Relaxed structures: Fm-3m LuN(100) on P63/mmc WSe2(0001)

5 cells of LuN(100) on 6 of WSe2(0001), with [011] along [11-20]; the film is strained by +2.8% and −1.1% in the plane and −0.1% along its normal. The learned potential PET-MAD placed the film on the substrate, for up to three pairs of terminations. DFT then relaxed up to 6 Å on each side of the interface, with the rest of the substrate held and the rest of the film rigid, and the same atoms of each slab alone.

The interface (50 Lu, 50 N, 48 Se and 24 W atoms), relaxed in r2SCAN+rVV10:
172
Lattice="3.2993 0 0 0 17.1438 0 0 0 60.48" pbc="T T F"
Se 1.656 0.946 6.619
Se 0.006 3.803 6.619
Se 1.656 6.66 6.619
Se 0.006 9.517 6.619
Se 1.656 12.375 6.619
Se 0.006 15.232 6.619
W 0.004 1.898 8.283
W 1.653 4.755 8.283
W 0.004 7.613 8.283
W 1.653 10.47 8.283
W 0.004 13.327 8.283
W 1.653 16.185 8.283
Se 1.653 0.945 9.943
Se 0.004 3.802 9.943
Se 1.653 6.66 9.943
Se 0.004 9.517 9.943
Se 1.653 12.374 9.943
Se 0.004 15.232 9.943
Se 0 1.905 13.259
Se 1.65 4.762 13.259
Se 0 7.619 13.259
Se 1.65 10.477 13.259
Se 0 13.334 13.259
Se 1.65 16.191 13.259
W 1.65 0.952 14.926
W 0 3.81 14.926
W 1.65 6.667 14.926
W 0 9.524 14.926
W 1.65 12.382 14.926
W 0 15.239 14.926
Se 0 1.905 16.592
Se 1.65 4.762 16.592
Se 0 7.619 16.592
Se 1.65 10.477 16.592
Se 0 13.334 16.592
Se 1.65 16.191 16.592
Se 1.65 0.952 19.801
Se 0 3.81 19.801
Se 1.65 6.667 19.801
Se 0 9.524 19.801
Se 1.65 12.382 19.801
Se 0 15.239 19.801
W 0 1.905 21.467
W 1.65 4.762 21.467
W 0 7.619 21.467
W 1.65 10.477 21.467
W 0 13.334 21.467
W 1.65 16.191 21.467
Se 1.65 0.952 23.134
Se 0 3.81 23.134
Se 1.65 6.667 23.134
Se 0 9.524 23.134
Se 1.65 12.382 23.134
Se 0 15.239 23.134
Se 3.297 1.936 26.336
Se 1.663 16.192 26.298
Se 1.665 4.787 26.427
Se 1.663 10.452 26.446
Se 3.297 13.305 26.358
Se 0.002 7.619 26.477
W 1.646 0.945 27.975
W 0.015 15.248 27.969
W 0.016 3.791 28.065
W 1.651 6.657 28.137
W 0.015 9.533 28.132
W 1.647 12.4 28.054
Se 1.671 16.191 29.637
Se 3.29 1.844 29.675
Se 3.29 13.393 29.699
Se 1.671 4.71 29.76
Se 3.298 7.621 29.803
Se 1.669 10.533 29.777
Lu 2.55 0.715 32.83
Lu 2.528 4.149 32.83
Lu 2.552 7.571 32.835
Lu 2.53 10.99 32.833
Lu 2.549 14.418 32.831
N 0.908 2.436 32.873
N 0.885 5.862 32.88
N 0.884 9.278 32.881
N 0.911 12.703 32.877
N 0.87 16.14 32.872
N 2.544 0.712 35.111
Lu 0.893 2.429 35.127
N 2.54 4.141 35.118
Lu 0.891 5.856 35.131
N 2.543 7.569 35.126
Lu 0.892 9.281 35.132
N 2.541 10.996 35.121
Lu 0.892 12.708 35.129
N 2.543 14.425 35.113
Lu 0.894 16.14 35.125
Lu 2.542 0.711 37.473
N 0.892 2.425 37.473
Lu 2.542 4.14 37.473
N 0.892 5.854 37.473
Lu 2.542 7.568 37.473
N 0.892 9.283 37.473
Lu 2.542 10.997 37.473
N 0.892 12.711 37.473
Lu 2.542 14.426 37.473
N 0.892 16.14 37.473
N 2.542 0.711 39.829
Lu 0.892 2.425 39.829
N 2.542 4.14 39.829
Lu 0.892 5.854 39.829
N 2.542 7.568 39.829
Lu 0.892 9.283 39.829
N 2.542 10.997 39.829
Lu 0.892 12.711 39.829
N 2.542 14.426 39.829
Lu 0.892 16.14 39.829
Lu 2.542 0.711 42.185
N 0.892 2.425 42.185
Lu 2.542 4.14 42.185
N 0.892 5.854 42.185
Lu 2.542 7.568 42.185
N 0.892 9.283 42.185
Lu 2.542 10.997 42.185
N 0.892 12.711 42.185
Lu 2.542 14.426 42.185
N 0.892 16.14 42.185
N 2.542 0.711 44.541
Lu 0.892 2.425 44.541
N 2.542 4.14 44.541
Lu 0.892 5.854 44.541
N 2.542 7.568 44.541
Lu 0.892 9.283 44.541
N 2.542 10.997 44.541
Lu 0.892 12.711 44.541
N 2.542 14.426 44.541
Lu 0.892 16.14 44.541
Lu 2.542 0.711 46.896
N 0.892 2.425 46.896
Lu 2.542 4.14 46.896
N 0.892 5.854 46.896
Lu 2.542 7.568 46.896
N 0.892 9.283 46.896
Lu 2.542 10.997 46.896
N 0.892 12.711 46.896
Lu 2.542 14.426 46.896
N 0.892 16.14 46.896
N 2.542 0.711 49.252
Lu 0.892 2.425 49.252
N 2.542 4.14 49.252
Lu 0.892 5.854 49.252
N 2.542 7.568 49.252
Lu 0.892 9.283 49.252
N 2.542 10.997 49.252
Lu 0.892 12.711 49.252
N 2.542 14.426 49.252
Lu 0.892 16.14 49.252
Lu 2.544 0.71 51.585
N 0.892 2.427 51.605
Lu 2.544 4.139 51.585
N 0.892 5.856 51.605
Lu 2.544 7.568 51.585
N 0.892 9.285 51.605
Lu 2.544 10.996 51.585
N 0.892 12.713 51.605
Lu 2.544 14.425 51.585
N 0.892 16.142 51.605
N 2.543 0.711 53.878
Lu 0.894 2.425 53.876
N 2.543 4.14 53.878
Lu 0.894 5.854 53.876
N 2.543 7.568 53.878
Lu 0.894 9.283 53.876
N 2.543 10.997 53.878
Lu 0.894 12.712 53.876
N 2.543 14.426 53.878
Lu 0.894 16.14 53.876

The strained slab of Fm-3m LuN(100) alone (50 Lu and 50 N atoms), relaxed in r2SCAN+rVV10:
100
Lattice="3.2993 0 0 0 17.1438 0 0 0 34.56" pbc="T T F"
Lu 2.549 0.708 6.765
N 0.9 2.423 6.788
Lu 2.549 4.137 6.765
N 0.9 5.852 6.789
Lu 2.549 7.566 6.765
N 0.899 9.28 6.789
Lu 2.55 10.994 6.765
N 0.899 12.709 6.788
Lu 2.55 14.423 6.765
N 0.899 16.138 6.788
N 2.549 0.709 9.04
Lu 0.899 2.422 9.048
N 2.549 4.138 9.04
Lu 0.899 5.85 9.048
N 2.549 7.567 9.04
Lu 0.899 9.279 9.048
N 2.55 10.995 9.04
Lu 0.9 12.708 9.048
N 2.549 14.424 9.04
Lu 0.899 16.137 9.048
Lu 2.549 0.708 11.391
N 0.899 2.422 11.391
Lu 2.549 4.137 11.391
N 0.899 5.851 11.391
Lu 2.549 7.566 11.391
N 0.899 9.28 11.391
Lu 2.549 10.994 11.391
N 0.899 12.709 11.391
Lu 2.549 14.423 11.391
N 0.899 16.137 11.391
N 2.549 0.708 13.747
Lu 0.899 2.422 13.747
N 2.549 4.137 13.747
Lu 0.899 5.851 13.747
N 2.549 7.566 13.747
Lu 0.899 9.28 13.747
N 2.549 10.994 13.747
Lu 0.899 12.709 13.747
N 2.549 14.423 13.747
Lu 0.899 16.137 13.747
Lu 2.549 0.708 16.103
N 0.899 2.422 16.103
Lu 2.549 4.137 16.103
N 0.899 5.851 16.103
Lu 2.549 7.566 16.103
N 0.899 9.28 16.103
Lu 2.549 10.994 16.103
N 0.899 12.709 16.103
Lu 2.549 14.423 16.103
N 0.899 16.137 16.103
N 2.549 0.708 18.459
Lu 0.899 2.422 18.459
N 2.549 4.137 18.459
Lu 0.899 5.851 18.459
N 2.549 7.566 18.459
Lu 0.899 9.28 18.459
N 2.549 10.994 18.459
Lu 0.899 12.709 18.459
N 2.549 14.423 18.459
Lu 0.899 16.137 18.459
Lu 2.549 0.708 20.814
N 0.899 2.422 20.814
Lu 2.549 4.137 20.814
N 0.899 5.851 20.814
Lu 2.549 7.566 20.814
N 0.899 9.28 20.814
Lu 2.549 10.994 20.814
N 0.899 12.709 20.814
Lu 2.549 14.423 20.814
N 0.899 16.137 20.814
N 2.549 0.708 23.17
Lu 0.899 2.422 23.17
N 2.549 4.137 23.17
Lu 0.899 5.851 23.17
N 2.549 7.566 23.17
Lu 0.899 9.28 23.17
N 2.549 10.994 23.17
Lu 0.899 12.709 23.17
N 2.549 14.423 23.17
Lu 0.899 16.137 23.17
Lu 2.551 0.708 25.503
N 0.899 2.425 25.523
Lu 2.551 4.136 25.503
N 0.899 5.853 25.523
Lu 2.551 7.565 25.503
N 0.899 9.282 25.523
Lu 2.551 10.994 25.503
N 0.899 12.711 25.523
Lu 2.551 14.422 25.503
N 0.899 16.14 25.523
N 2.55 0.708 27.797
Lu 0.901 2.423 27.794
N 2.55 4.137 27.797
Lu 0.901 5.851 27.794
N 2.55 7.566 27.797
Lu 0.901 9.28 27.794
N 2.55 10.994 27.797
Lu 0.901 12.709 27.794
N 2.55 14.423 27.797
Lu 0.901 16.138 27.794
